Relaxed structures from a DFT study of atomic O adsorbed on Ru(0001) precovered with 1.3 chd per nm²

They can include metastable forms and reference structures, such as a clean host or a free molecule. Learned potentials proposed many of the starting structures, and made any amorphous part.

A slab (C12H16ORu100), relaxed in rev-vdW-DF2 with the first 50 atoms held:
129
Lattice="13.5531 0 0 -6.7765 11.7373 0 0 0 22.5" pbc="T T F"
Ru 0 1.565 6
Ru 2.711 1.565 6
Ru 5.421 1.565 6
Ru 8.132 1.565 6
Ru 10.842 1.565 6
Ru -1.355 3.912 6
Ru 1.355 3.912 6
Ru 4.066 3.912 6
Ru 6.777 3.912 6
Ru 9.487 3.912 6
Ru -2.711 6.26 6
Ru 0 6.26 6
Ru 2.711 6.26 6
Ru 5.421 6.26 6
Ru 8.132 6.26 6
Ru -4.066 8.607 6
Ru -1.355 8.607 6
Ru 1.355 8.607 6
Ru 4.066 8.607 6
Ru 6.776 8.607 6
Ru -5.421 10.955 6
Ru -2.711 10.955 6
Ru 0 10.955 6
Ru 2.711 10.955 6
Ru 5.421 10.955 6
Ru 1.355 0.782 8.138
Ru 4.066 0.782 8.138
Ru 6.777 0.782 8.138
Ru 9.487 0.782 8.138
Ru 12.198 0.782 8.138
Ru 0 3.13 8.138
Ru 2.711 3.13 8.138
Ru 5.421 3.13 8.138
Ru 8.132 3.13 8.138
Ru 10.843 3.13 8.138
Ru -1.355 5.477 8.138
Ru 1.355 5.477 8.138
Ru 4.066 5.477 8.138
Ru 6.777 5.477 8.138
Ru 9.487 5.477 8.138
Ru -2.711 7.825 8.138
Ru 0 7.825 8.138
Ru 2.711 7.825 8.138
Ru 5.421 7.825 8.138
Ru 8.132 7.825 8.138
Ru -4.066 10.172 8.138
Ru -1.355 10.172 8.138
Ru 1.355 10.172 8.138
Ru 4.066 10.172 8.138
Ru 6.777 10.172 8.138
Ru 4.071 8.605 10.239
Ru -0.005 1.559 10.263
Ru 2.712 1.569 10.258
Ru 5.421 1.572 10.272
Ru 8.136 1.567 10.275
Ru 10.844 1.558 10.252
Ru -1.348 3.918 10.259
Ru 1.354 3.907 10.281
Ru 4.062 3.901 10.25
Ru 6.774 3.904 10.268
Ru 9.49 3.909 10.276
Ru -2.696 6.268 10.273
Ru 0 6.265 10.254
Ru 2.701 6.279 10.306
Ru 5.437 6.262 10.3
Ru 8.118 6.261 10.287
Ru -4.067 8.613 10.275
Ru -1.35 8.61 10.266
Ru 1.363 8.606 10.29
Ru 6.771 8.6 10.277
Ru 5.411 10.95 10.304
Ru -5.415 10.958 10.272
Ru -2.71 10.954 10.274
Ru -0.008 10.963 10.278
Ru 2.719 10.953 10.296
Ru 12.196 0.734 12.339
Ru 1.376 0.756 12.325
Ru 4.053 0.755 12.326
Ru 6.78 0.756 12.327
Ru 9.479 0.765 12.341
Ru 2.718 3.101 12.315
Ru 8.158 3.123 12.348
Ru 4.042 5.433 12.324
Ru 1.351 5.498 12.34
Ru 9.511 5.54 12.307
Ru 0.01 7.84 12.338
Ru 8.129 7.849 12.337
Ru -2.712 7.859 12.33
Ru -4.067 10.17 12.343
Ru -1.35 10.166 12.341
Ru 1.299 10.207 12.336
Ru 6.838 10.206 12.334
Ru 0.028 3.121 12.385
Ru 10.852 3.148 12.351
Ru -1.405 5.498 12.374
Ru 6.812 5.497 12.446
Ru 2.628 7.8 12.401
Ru 5.49 7.812 12.392
Ru 4.064 10.259 12.414
Ru 5.391 3.091 12.471
O 4.059 8.605 13.54
H 3.805 5.638 14.204
C 7.152 4.152 14.349
C 11.234 3.565 14.436
C -2.039 5.031 14.425
H 1.028 5.292 14.408
C -1.146 2.719 14.469
C 6.096 3.156 14.524
H 8.196 3.791 14.487
C 0.181 3.256 14.566
C 4.731 3.579 14.572
C 6.879 5.543 14.624
H 12.264 1.649 14.69
H -2.953 5.608 14.674
H 6.38 2.163 14.884
H 0.944 2.529 14.868
H 4.014 2.833 14.928
H 7.738 6.155 14.918
H 10.36 3.188 14.987
C 4.408 5.014 14.957
C 0.39 4.662 15.104
C -0.91 5.418 15.389
C 5.618 5.833 15.41
H -0.733 6.504 15.377
H 5.379 6.907 15.377
H 3.649 4.99 15.76
H 1.01 4.612 16.019
H -1.242 5.153 16.415
H 5.822 5.584 16.472

A slab (C12H16ORu100), relaxed in rev-vdW-DF2 with the first 50 atoms held:
129
Lattice="13.5531 0 0 -6.7765 11.7373 0 0 0 22.5" pbc="T T F"
Ru 0 1.565 6
Ru 2.711 1.565 6
Ru 5.421 1.565 6
Ru 8.132 1.565 6
Ru 10.842 1.565 6
Ru -1.355 3.912 6
Ru 1.355 3.912 6
Ru 4.066 3.912 6
Ru 6.777 3.912 6
Ru 9.487 3.912 6
Ru -2.711 6.26 6
Ru 0 6.26 6
Ru 2.711 6.26 6
Ru 5.421 6.26 6
Ru 8.132 6.26 6
Ru -4.066 8.607 6
Ru -1.355 8.607 6
Ru 1.355 8.607 6
Ru 4.066 8.607 6
Ru 6.776 8.607 6
Ru -5.421 10.955 6
Ru -2.711 10.955 6
Ru 0 10.955 6
Ru 2.711 10.955 6
Ru 5.421 10.955 6
Ru 1.355 0.782 8.138
Ru 4.066 0.782 8.138
Ru 6.777 0.782 8.138
Ru 9.487 0.782 8.138
Ru 12.198 0.782 8.138
Ru 0 3.13 8.138
Ru 2.711 3.13 8.138
Ru 5.421 3.13 8.138
Ru 8.132 3.13 8.138
Ru 10.843 3.13 8.138
Ru -1.355 5.477 8.138
Ru 1.355 5.477 8.138
Ru 4.066 5.477 8.138
Ru 6.777 5.477 8.138
Ru 9.487 5.477 8.138
Ru -2.711 7.825 8.138
Ru 0 7.825 8.138
Ru 2.711 7.825 8.138
Ru 5.421 7.825 8.138
Ru 8.132 7.825 8.138
Ru -4.066 10.172 8.138
Ru -1.355 10.172 8.138
Ru 1.355 10.172 8.138
Ru 4.066 10.172 8.138
Ru 6.777 10.172 8.138
Ru 4.071 8.611 10.232
Ru -2.71 10.953 10.249
Ru -0.007 1.562 10.261
Ru 2.716 1.563 10.259
Ru 5.412 1.566 10.262
Ru 8.13 1.569 10.263
Ru 10.851 1.573 10.264
Ru -1.354 3.906 10.278
Ru 1.348 3.911 10.286
Ru 4.071 3.906 10.282
Ru 6.77 3.914 10.275
Ru 9.495 3.914 10.274
Ru -2.718 6.277 10.268
Ru 0.006 6.264 10.275
Ru 2.707 6.272 10.296
Ru 5.423 6.282 10.283
Ru 8.133 6.262 10.276
Ru -4.064 8.609 10.275
Ru -1.354 8.6 10.271
Ru 1.362 8.608 10.293
Ru 6.765 8.597 10.288
Ru 5.408 10.946 10.292
Ru -5.411 10.962 10.26
Ru -0.005 10.978 10.278
Ru 2.721 10.958 10.291
Ru 1.366 0.754 12.306
Ru 9.5 0.761 12.324
Ru 2.702 3.154 12.322
Ru 8.14 3.163 12.307
Ru 4.068 5.415 12.33
Ru -1.343 5.52 12.338
Ru 1.402 5.506 12.341
Ru 6.779 5.498 12.337
Ru 9.453 5.496 12.328
Ru -2.733 7.835 12.327
Ru 0.041 7.835 12.335
Ru 8.124 7.828 12.342
Ru -1.353 10.137 12.34
Ru -4.092 10.155 12.322
Ru 1.326 10.202 12.322
Ru 6.839 10.206 12.321
Ru 12.215 0.74 12.362
Ru 6.826 0.822 12.44
Ru 0.029 3.116 12.407
Ru 5.449 3.176 12.359
Ru 2.635 7.788 12.411
Ru 5.498 7.784 12.411
Ru 4.059 10.262 12.408
Ru 4.022 0.77 12.467
Ru 10.82 3.194 12.455
O 4.067 8.612 13.53
H -1.233 5.871 14.171
H -1.32 9.84 14.207
C 5.818 1.768 14.354
C -1.117 2.183 14.36
H 12.576 1.086 14.505
C 4.434 1.333 14.524
C 11.088 2.694 14.539
H 6.017 2.851 14.516
C 10.878 4.109 14.535
C 6.897 0.842 14.611
C 0.022 3.043 14.579
C -2.642 11.676 14.569
H 7.847 1.294 14.918
H 10.315 2.004 14.888
H 3.711 2.07 14.886
H 0.942 2.525 14.878
H 9.889 4.452 14.857
C -1.53 5.029 14.911
C -1.556 10.689 14.95
H -3.646 11.406 14.909
H 0.603 4.999 15.299
H 0.577 10.592 15.326
C -0.257 4.311 15.359
C -0.239 11.331 15.388
H -1.889 5.704 15.71
H -1.951 10.046 15.757
H -0.375 4.036 16.427
H -0.331 11.613 16.457

A slab (C12H16ORu100), relaxed in rev-vdW-DF2 with the first 50 atoms held:
129
Lattice="13.5531 0 0 -6.7765 11.7373 0 0 0 22.5" pbc="T T F"
Ru 0 1.565 6
Ru 2.711 1.565 6
Ru 5.421 1.565 6
Ru 8.132 1.565 6
Ru 10.842 1.565 6
Ru -1.355 3.912 6
Ru 1.355 3.912 6
Ru 4.066 3.912 6
Ru 6.777 3.912 6
Ru 9.487 3.912 6
Ru -2.711 6.26 6
Ru 0 6.26 6
Ru 2.711 6.26 6
Ru 5.421 6.26 6
Ru 8.132 6.26 6
Ru -4.066 8.607 6
Ru -1.355 8.607 6
Ru 1.355 8.607 6
Ru 4.066 8.607 6
Ru 6.776 8.607 6
Ru -5.421 10.955 6
Ru -2.711 10.955 6
Ru 0 10.955 6
Ru 2.711 10.955 6
Ru 5.421 10.955 6
Ru 1.355 0.782 8.138
Ru 4.066 0.782 8.138
Ru 6.777 0.782 8.138
Ru 9.487 0.782 8.138
Ru 12.198 0.782 8.138
Ru 0 3.13 8.138
Ru 2.711 3.13 8.138
Ru 5.421 3.13 8.138
Ru 8.132 3.13 8.138
Ru 10.843 3.13 8.138
Ru -1.355 5.477 8.138
Ru 1.355 5.477 8.138
Ru 4.066 5.477 8.138
Ru 6.777 5.477 8.138
Ru 9.487 5.477 8.138
Ru -2.711 7.825 8.138
Ru 0 7.825 8.138
Ru 2.711 7.825 8.138
Ru 5.421 7.825 8.138
Ru 8.132 7.825 8.138
Ru -4.066 10.172 8.138
Ru -1.355 10.172 8.138
Ru 1.355 10.172 8.138
Ru 4.066 10.172 8.138
Ru 6.777 10.172 8.138
Ru -0.003 10.957 10.243
Ru 0.003 1.571 10.261
Ru 2.701 1.572 10.263
Ru 5.441 1.568 10.304
Ru 8.121 1.559 10.295
Ru 10.847 1.567 10.29
Ru -1.351 3.92 10.272
Ru 1.35 3.914 10.261
Ru 4.069 3.915 10.275
Ru 6.777 3.912 10.265
Ru 9.483 3.912 10.262
Ru -2.711 6.256 10.267
Ru 0.004 6.259 10.263
Ru 2.712 6.259 10.277
Ru 5.413 6.261 10.278
Ru 8.133 6.251 10.281
Ru -4.06 8.598 10.257
Ru -1.359 8.623 10.27
Ru 1.362 8.62 10.3
Ru 4.068 8.608 10.261
Ru 6.77 8.61 10.28
Ru -2.709 10.944 10.287
Ru 2.701 10.947 10.298
Ru -5.426 10.96 10.264
Ru 5.422 10.951 10.276
Ru 4.043 0.85 12.321
Ru 9.534 0.807 12.335
Ru 12.192 0.783 12.337
Ru 0.034 3.125 12.321
Ru 5.436 3.128 12.348
Ru 8.112 3.116 12.338
Ru 10.841 3.125 12.338
Ru 2.719 3.157 12.33
Ru 1.399 5.479 12.33
Ru 4.064 5.476 12.345
Ru 6.752 5.48 12.335
Ru 0.033 7.778 12.32
Ru 2.706 7.835 12.349
Ru 5.399 7.796 12.331
Ru 8.082 7.802 12.315
Ru 4.026 10.163 12.334
Ru 1.415 0.805 12.369
Ru 6.788 0.872 12.416
Ru -1.319 5.459 12.394
Ru 9.448 5.503 12.372
Ru -2.725 7.814 12.38
Ru -1.42 10.137 12.394
Ru 1.435 10.127 12.414
Ru -4.061 10.197 12.364
Ru 6.743 10.172 12.398
O -0.009 10.945 13.533
H 10.931 3.374 14.349
C 2.008 0.383 14.435
H 12.493 0.63 14.374
C -2.896 7.134 14.448
C -4.481 10.656 14.445
C 9.558 6.122 14.461
C -1.558 6.572 14.486
C -5.653 9.807 14.49
C -1.318 5.162 14.571
C 6.572 10.335 14.582
H 2.917 0.962 14.687
H 8.591 6.579 14.733
H -0.721 7.252 14.711
H 8.044 8.743 14.721
H -0.298 4.885 14.861
H 5.807 9.611 14.883
H -3.034 8.073 15.005
H -3.594 10.302 14.989
C 13.125 0.01 15.09
C -2.405 4.231 15.071
C 0.866 0.769 15.381
H 0.689 1.857 15.357
H 9 4.226 15.383
C 9.838 4.941 15.394
H -2.032 3.675 15.952
H 5.705 11.713 15.988
H 1.189 0.517 16.413
H 9.911 5.341 16.428

A slab (C12H16ORu100), relaxed in rev-vdW-DF2 with the first 50 atoms held:
129
Lattice="13.5531 0 0 -6.7765 11.7373 0 0 0 22.5" pbc="T T F"
Ru 0 1.565 6
Ru 2.711 1.565 6
Ru 5.421 1.565 6
Ru 8.132 1.565 6
Ru 10.842 1.565 6
Ru -1.355 3.912 6
Ru 1.355 3.912 6
Ru 4.066 3.912 6
Ru 6.777 3.912 6
Ru 9.487 3.912 6
Ru -2.711 6.26 6
Ru 0 6.26 6
Ru 2.711 6.26 6
Ru 5.421 6.26 6
Ru 8.132 6.26 6
Ru -4.066 8.607 6
Ru -1.355 8.607 6
Ru 1.355 8.607 6
Ru 4.066 8.607 6
Ru 6.776 8.607 6
Ru -5.421 10.955 6
Ru -2.711 10.955 6
Ru 0 10.955 6
Ru 2.711 10.955 6
Ru 5.421 10.955 6
Ru 1.355 0.782 8.138
Ru 4.066 0.782 8.138
Ru 6.777 0.782 8.138
Ru 9.487 0.782 8.138
Ru 12.198 0.782 8.138
Ru 0 3.13 8.138
Ru 2.711 3.13 8.138
Ru 5.421 3.13 8.138
Ru 8.132 3.13 8.138
Ru 10.843 3.13 8.138
Ru -1.355 5.477 8.138
Ru 1.355 5.477 8.138
Ru 4.066 5.477 8.138
Ru 6.777 5.477 8.138
Ru 9.487 5.477 8.138
Ru -2.711 7.825 8.138
Ru 0 7.825 8.138
Ru 2.711 7.825 8.138
Ru 5.421 7.825 8.138
Ru 8.132 7.825 8.138
Ru -4.066 10.172 8.138
Ru -1.355 10.172 8.138
Ru 1.355 10.172 8.138
Ru 4.066 10.172 8.138
Ru 6.777 10.172 8.138
Ru 8.13 1.564 10.246
Ru 4.065 8.613 10.241
Ru -5.418 10.951 10.239
Ru -0.01 1.571 10.278
Ru 2.728 1.559 10.279
Ru 5.417 1.561 10.275
Ru 10.848 1.557 10.256
Ru -1.357 3.912 10.282
Ru 1.363 3.914 10.275
Ru 4.07 3.902 10.267
Ru 6.771 3.922 10.277
Ru 9.506 3.905 10.279
Ru -2.71 6.261 10.277
Ru 0.004 6.263 10.277
Ru 2.713 6.275 10.284
Ru 5.428 6.274 10.29
Ru 8.14 6.255 10.276
Ru -4.062 8.619 10.276
Ru -1.352 8.606 10.277
Ru 1.368 8.595 10.289
Ru 6.773 8.602 10.284
Ru -2.715 10.944 10.264
Ru -0.001 10.96 10.264
Ru 2.723 10.963 10.287
Ru 5.417 10.951 10.298
Ru 1.335 0.8 12.323
Ru 6.811 0.791 12.304
Ru 12.216 0.76 12.343
Ru 8.111 3.137 12.329
Ru 0.052 3.171 12.316
Ru 2.715 3.155 12.332
Ru 5.422 3.155 12.327
Ru 4.076 5.412 12.329
Ru -1.331 5.499 12.336
Ru 1.371 5.484 12.342
Ru 6.76 5.505 12.339
Ru 9.497 5.503 12.327
Ru -2.707 7.787 12.33
Ru 0.02 7.824 12.347
Ru 8.119 7.784 12.333
Ru 1.304 10.186 12.311
Ru 6.814 10.194 12.317
Ru 4.111 0.793 12.422
Ru 10.9 3.153 12.444
Ru 2.644 7.781 12.41
Ru 5.508 7.778 12.409
Ru -1.289 10.158 12.358
Ru 4.075 10.216 12.383
Ru 9.469 0.755 12.472
Ru -4.102 10.135 12.47
O 4.078 8.594 13.542
H 1.156 0.962 14.217
H 7.827 3.404 14.165
C -2.358 11.086 14.32
C 11.204 1.912 14.382
H -1.319 10.686 14.446
C 10.143 0.916 14.535
C -3.44 10.129 14.521
C 4.206 0.751 14.595
C 8.778 1.34 14.56
H 12.239 1.557 14.55
C 10.922 3.308 14.613
C -4.787 10.605 14.572
H 8.059 0.601 14.925
H 5.098 1.321 14.883
C 8.447 2.778 14.915
H -1.778 3.926 14.913
H -3.183 9.125 14.87
H -5.538 9.887 14.916
H 3.639 11.67 14.925
C 1.728 0.309 14.969
H 9.398 4.692 15.273
C 2.972 1.084 15.406
H 2.771 2.167 15.37
C 9.644 3.62 15.36
H 7.68 2.762 15.712
H 0.976 0.311 15.781
H 9.825 3.423 16.437
H 3.182 0.832 16.466

A slab (C12H16Ru100), relaxed in rev-vdW-DF2 with the first 50 atoms held:
128
Lattice="13.5531 0 0 -6.7765 11.7373 0 0 0 22.5" pbc="T T F"
Ru 0 1.565 6
Ru 2.711 1.565 6
Ru 5.421 1.565 6
Ru 8.132 1.565 6
Ru 10.842 1.565 6
Ru -1.355 3.912 6
Ru 1.355 3.912 6
Ru 4.066 3.912 6
Ru 6.777 3.912 6
Ru 9.487 3.912 6
Ru -2.711 6.26 6
Ru 0 6.26 6
Ru 2.711 6.26 6
Ru 5.421 6.26 6
Ru 8.132 6.26 6
Ru -4.066 8.607 6
Ru -1.355 8.607 6
Ru 1.355 8.607 6
Ru 4.066 8.607 6
Ru 6.776 8.607 6
Ru -5.421 10.955 6
Ru -2.711 10.955 6
Ru 0 10.955 6
Ru 2.711 10.955 6
Ru 5.421 10.955 6
Ru 1.355 0.782 8.138
Ru 4.066 0.782 8.138
Ru 6.777 0.782 8.138
Ru 9.487 0.782 8.138
Ru 12.198 0.782 8.138
Ru 0 3.13 8.138
Ru 2.711 3.13 8.138
Ru 5.421 3.13 8.138
Ru 8.132 3.13 8.138
Ru 10.843 3.13 8.138
Ru -1.355 5.477 8.138
Ru 1.355 5.477 8.138
Ru 4.066 5.477 8.138
Ru 6.777 5.477 8.138
Ru 9.487 5.477 8.138
Ru -2.711 7.825 8.138
Ru 0 7.825 8.138
Ru 2.711 7.825 8.138
Ru 5.421 7.825 8.138
Ru 8.132 7.825 8.138
Ru -4.066 10.172 8.138
Ru -1.355 10.172 8.138
Ru 1.355 10.172 8.138
Ru 4.066 10.172 8.138
Ru 6.777 10.172 8.138
Ru -2.711 10.954 10.249
Ru -0.008 1.563 10.261
Ru 2.717 1.564 10.259
Ru 5.411 1.568 10.262
Ru 8.129 1.566 10.265
Ru 10.853 1.57 10.268
Ru -1.356 3.908 10.276
Ru 1.347 3.911 10.286
Ru 4.071 3.914 10.286
Ru 6.768 3.914 10.278
Ru 9.494 3.914 10.274
Ru -2.718 6.275 10.269
Ru 0.009 6.265 10.282
Ru 2.71 6.262 10.282
Ru 5.419 6.271 10.268
Ru 8.13 6.265 10.28
Ru -4.064 8.611 10.277
Ru -1.353 8.602 10.27
Ru 1.355 8.615 10.279
Ru 4.07 8.611 10.275
Ru 6.773 8.607 10.274
Ru 5.419 10.948 10.275
Ru -5.418 10.957 10.263
Ru 0 10.974 10.283
Ru 2.71 10.961 10.274
Ru 1.369 0.756 12.304
Ru 9.495 0.769 12.32
Ru 2.706 3.15 12.32
Ru 8.142 3.162 12.307
Ru -1.339 5.52 12.338
Ru 1.397 5.499 12.338
Ru 4.069 5.479 12.339
Ru 6.779 5.486 12.333
Ru 9.446 5.5 12.328
Ru -2.729 7.832 12.329
Ru 0.028 7.838 12.332
Ru 2.707 7.831 12.345
Ru 5.424 7.827 12.343
Ru 8.136 7.834 12.339
Ru -1.358 10.143 12.339
Ru -4.094 10.163 12.323
Ru 1.386 10.167 12.33
Ru 4.06 10.181 12.341
Ru 6.785 10.174 12.332
Ru 12.219 0.747 12.36
Ru 6.823 0.819 12.444
Ru 0.031 3.116 12.412
Ru 5.443 3.174 12.359
Ru 4.022 0.773 12.474
Ru 10.82 3.191 12.456
H -1.234 5.846 14.183
H -1.337 9.824 14.197
C 5.847 1.752 14.364
C -1.112 2.164 14.354
H 12.583 1.065 14.492
C 4.456 1.333 14.527
C 11.093 2.673 14.537
H 6.059 2.832 14.521
C 10.881 4.087 14.544
C 6.913 0.812 14.617
C 0.027 3.023 14.582
C -2.637 11.679 14.568
H 7.87 1.249 14.923
H 10.32 1.98 14.879
H 3.744 2.077 14.895
H 0.947 2.505 14.879
H 9.891 4.426 14.869
C -1.528 5.007 14.924
C -1.561 10.678 14.942
H -3.642 11.421 14.916
H 0.606 4.977 15.309
H 0.57 10.551 15.313
C -0.253 4.288 15.367
C -0.237 11.3 15.383
H -1.887 5.679 15.726
H -1.964 10.034 15.746
H -0.37 4.009 16.435
H -0.323 11.574 16.455
